Relaxed surfaces of SrCa3Pt (Pbcm)

Miller indices refer to the conventional cell with roughly a = 6.8 Å, b = 7.7 Å, c = 13.6 Å. A slab's termination, or an adsorbate's site, needn't be the most stable one. Unless it was free, the lattice is the bulk crystal's, which may come from another functional.

A (001) slab (24 Ca, 8 Pt and 8 Sr atoms), relaxed in r2SCAN with the first 12 atoms held:
40
Lattice="7.5688 0 0 0 13.843 0 0 0 28.9327" pbc="T T F"
Ca 6.747 0.505 12.758
Ca 2.963 6.417 12.758
Ca 6.747 7.426 12.758
Ca 2.963 13.338 12.758
Sr 1.892 2.745 14.466
Sr 5.677 4.176 14.466
Sr 1.892 9.667 14.466
Sr 5.677 11.098 14.466
Ca 4.606 0.505 16.175
Ca 0.822 6.417 16.175
Ca 4.606 7.426 16.175
Ca 0.822 13.338 16.175
Sr 1.867 9.62 8.012
Sr 5.651 11.145 8.012
Ca 6.962 0.582 9.413
Ca 3.177 6.339 9.413
Ca 6.738 7.229 9.368
Ca 2.954 13.535 9.368
Pt 1.464 8.27 10.809
Pt 5.248 12.495 10.809
Ca 3.958 2.911 11.021
Ca 0.174 4.011 11.021
Ca 3.945 9.822 11.125
Ca 0.161 10.943 11.125
Pt 1.471 1.459 11.334
Pt 5.255 5.462 11.334
Pt 2.314 8.381 17.599
Pt 6.098 12.384 17.599
Ca 7.408 2.9 17.808
Ca 3.624 4.021 17.808
Ca 7.395 9.832 17.912
Ca 3.611 10.932 17.912
Pt 2.32 1.348 18.124
Pt 6.105 5.573 18.124
Ca 4.391 7.504 19.52
Ca 0.607 13.261 19.52
Ca 4.615 0.308 19.565
Ca 0.831 6.614 19.565
Sr 1.917 2.698 20.921
Sr 5.702 4.223 20.921

A (001) slab (12 Ca, 4 Pt and 4 Sr atoms), relaxed in r2SCAN with the first 10 atoms held:
20
Lattice="6.9215 0 0 0 7.5688 0 0 0 27.2241" pbc="T T F"
Ca 2.881 0.151 11.083
Pt 5.482 1.437 11.083
Ca 4.041 3.936 11.083
Pt 1.439 5.221 11.083
Ca 0.505 2.963 12.758
Ca 6.417 6.747 12.758
Sr 4.176 1.892 14.466
Sr 2.745 5.677 14.466
Ca 0.505 0.822 16.175
Ca 6.417 4.606 16.175
Sr 4.255 1.857 7.922
Sr 2.666 5.642 7.922
Ca 0.543 2.918 9.448
Ca 6.379 6.703 9.448
Pt 5.527 2.289 17.697
Pt 1.395 6.073 17.697
Ca 2.984 3.635 17.989
Ca 3.938 7.42 17.989
Ca 0.348 0.583 19.494
Ca 6.574 4.367 19.494

A (104) slab (48 Ca, 16 Pt and 16 Sr atoms), relaxed in r2SCAN with the first 40 atoms held:
80
Lattice="7.5688 0 0 0 30.8163 0 0 0 26.2937" pbc="T T F"
Pt 6.132 12.354 10.74
Pt 5.221 27.762 10.74
Sr 5.677 3.476 11.313
Sr 5.677 18.885 11.313
Ca 4.606 7.147 11.421
Ca 3.633 11.059 11.372
Ca 4.606 14.836 11.39
Ca 6.747 22.555 11.421
Ca 0.151 26.467 11.372
Ca 6.747 30.244 11.39
Ca 0.822 13.928 11.834
Ca 2.963 29.337 11.834
Sr 1.892 2.191 11.941
Ca 0.822 6.239 11.864
Ca 7.418 10.016 11.882
Sr 1.892 17.599 11.941
Ca 2.963 21.648 11.864
Ca 3.936 25.424 11.882
Pt 2.347 8.722 12.515
Pt 1.437 24.13 12.515
Pt 6.132 6.135 13.779
Pt 5.221 21.543 13.779
Ca 3.633 4.84 14.412
Ca 4.606 8.617 14.43
Sr 5.677 12.666 14.352
Ca 0.151 20.249 14.412
Ca 6.747 24.026 14.43
Sr 5.677 28.074 14.352
Ca 4.606 0.928 14.46
Ca 6.747 16.336 14.46
Ca 0.822 0.021 14.904
Ca 7.418 3.798 14.921
Ca 0.822 7.71 14.873
Ca 2.963 15.429 14.904
Ca 3.936 19.206 14.921
Ca 2.963 23.118 14.873
Sr 1.892 11.38 14.981
Sr 1.892 26.789 14.981
Pt 2.347 2.503 15.554
Pt 1.437 17.911 15.554
Ca 6.578 5.686 8.235
Ca 4.775 21.094 8.235
Ca 0.11 1.76 8.278
Ca 3.674 17.168 8.278
Pt 5.287 3.249 8.447
Ca 4.425 13.378 8.437
Pt 6.067 18.657 8.447
Ca 6.929 28.786 8.437
Sr 5.752 9.81 8.479
Sr 5.602 25.218 8.479
Ca 2.895 4.623 8.734
Ca 0.889 20.031 8.734
Ca 3.9 0.815 8.751
Ca 0.807 12.617 8.769
Ca 7.453 16.223 8.751
Ca 2.978 28.025 8.769
Sr 1.979 8.537 9.087
Sr 1.806 23.945 9.087
Pt 2.333 15.048 9.682
Pt 1.451 30.456 9.682
Pt 5.235 15.217 16.612
Pt 6.118 30.625 16.612
Sr 5.763 6.32 17.207
Sr 5.59 21.728 17.207
Ca 4.591 2.24 17.525
Ca 0.116 14.042 17.542
Ca 6.762 17.648 17.525
Ca 3.669 29.45 17.542
Ca 6.679 10.234 17.559
Ca 4.674 25.642 17.559
Sr 1.967 5.047 17.815
Pt 1.502 11.607 17.846
Sr 1.817 20.455 17.815
Pt 2.282 27.016 17.846
Ca 0.64 1.479 17.857
Ca 3.144 16.887 17.857
Ca 3.895 13.097 18.016
Ca 7.459 28.505 18.016
Ca 2.794 9.171 18.059
Ca 0.99 24.579 18.059

A (103) slab (36 Ca, 12 Pt and 12 Sr atoms), relaxed in r2SCAN with the first 22 atoms held:
60
Lattice="7.5688 0 0 0 24.785 0 0 0 26.3156" pbc="T T F"
Ca 2.963 0.234 11.057
Ca 6.747 18.238 11.479
Ca 3.936 21.142 11.585
Sr 5.677 14.582 11.822
Ca 2.963 17.392 12.031
Pt 6.132 8.03 12.054
Ca 4.606 10.573 12.395
Pt 1.437 19.935 12.372
Sr 1.892 13.383 12.604
Ca 3.633 6.823 12.841
Ca 0.822 9.727 12.947
Ca 4.606 2.946 13.369
Ca 7.418 5.851 13.475
Sr 5.677 24.075 13.712
Ca 0.822 2.1 13.92
Pt 5.221 17.523 13.944
Pt 2.347 4.643 14.261
Ca 6.747 20.067 14.285
Sr 1.892 22.876 14.493
Ca 0.151 16.316 14.731
Ca 2.963 19.22 14.836
Ca 6.747 12.439 15.258
Ca 6.807 24.293 7.618
Ca 3.621 2.078 7.759
Ca 2.836 23.311 8.134
Sr 5.637 20.644 8.183
Ca 4.807 16.437 8.498
Pt 1.382 0.973 8.924
Ca 3.683 12.523 9.034
Pt 6.077 14.026 9.005
Sr 1.813 19.344 9.036
Ca 0.909 15.41 9.14
Ca 4.421 8.784 9.624
Ca 7.461 11.636 9.591
Pt 5.183 23.275 9.858
Sr 5.652 5.186 10.043
Ca 0.788 8.034 10.071
Ca 6.563 1.157 10.512
Sr 1.856 3.864 10.656
Pt 2.334 10.573 10.664
Ca 0.137 22.248 10.943
Ca 3.922 15.21 15.373
Pt 6.118 2.1 15.651
Sr 5.64 8.809 15.66
Ca 2.779 11.516 15.804
Ca 4.572 4.64 16.244
Sr 1.867 7.487 16.273
Pt 1.398 14.183 16.457
Ca 3.677 1.037 16.725
Ca 0.637 3.889 16.691
Ca 4.693 22.048 17.175
Ca 7.468 0.15 17.282
Sr 5.597 18.115 17.28
Pt 2.293 23.432 17.311
Pt 5.167 11.7 17.392
Ca 1.023 21.021 17.818
Sr 1.852 16.814 18.133
Ca 6.62 14.147 18.182
Ca 7.405 10.596 18.557
Ca 3.023 13.166 18.698

A (102) slab (36 Ca, 12 Pt and 12 Sr atoms), relaxed in r2SCAN with the first 24 atoms held:
60
Lattice="7.5688 0 0 0 19.3588 0 0 0 29.4522" pbc="T T F"
Ca 2.963 7.904 12.075
Ca 0.822 17.584 12.075
Ca 0.151 5.035 12.538
Ca 3.633 14.715 12.538
Ca 3.936 4.205 13.35
Ca 7.418 13.885 13.35
Ca 6.747 1.336 13.813
Ca 4.606 11.015 13.813
Pt 1.437 3.175 14.357
Pt 2.347 12.854 14.357
Ca 2.963 0.614 14.519
Ca 0.822 10.293 14.519
Sr 5.677 7.497 14.863
Sr 5.677 17.176 14.863
Sr 1.892 6.474 15.863
Sr 1.892 16.153 15.863
Ca 6.747 3.677 16.208
Ca 4.606 13.357 16.208
Pt 5.221 1.116 16.37
Pt 6.132 10.796 16.37
Ca 2.963 2.955 16.914
Ca 0.822 12.634 16.914
Ca 0.151 0.086 17.377
Ca 3.633 9.765 17.377
Ca 3.491 0.191 7.775
Ca 0.293 9.871 7.775
Ca 3.953 9.025 8.6
Ca 7.4 18.705 8.6
Ca 6.924 6.341 8.888
Ca 4.429 16.02 8.888
Ca 2.938 5.595 9.488
Ca 0.847 15.274 9.488
Pt 1.462 8.269 9.682
Pt 2.323 17.949 9.682
Sr 5.686 2.924 10.11
Sr 5.667 12.603 10.11
Sr 1.892 1.707 11.009
Sr 1.892 11.386 11.009
Pt 5.221 5.935 11.236
Pt 6.132 15.614 11.236
Ca 6.656 8.648 11.33
Ca 4.697 18.327 11.33
Ca 7.381 8.908 18.416
Ca 3.972 18.588 18.416
Ca 4.598 6.342 18.477
Ca 6.755 16.022 18.477
Ca 1.235 5.425 19.42
Ca 2.549 15.105 19.42
Pt 2.449 8.259 19.553
Pt 1.335 17.938 19.553
Pt 6.579 6.751 20.351
Pt 4.774 16.43 20.351
Sr 1.806 1.529 20.62
Sr 1.978 11.208 20.62
Ca 4.724 8.554 21.291
Ca 6.629 18.233 21.291
Sr 5.561 4.152 21.371
Sr 5.793 13.831 21.371
Ca 1.008 7.688 22.013
Ca 2.776 17.368 22.013
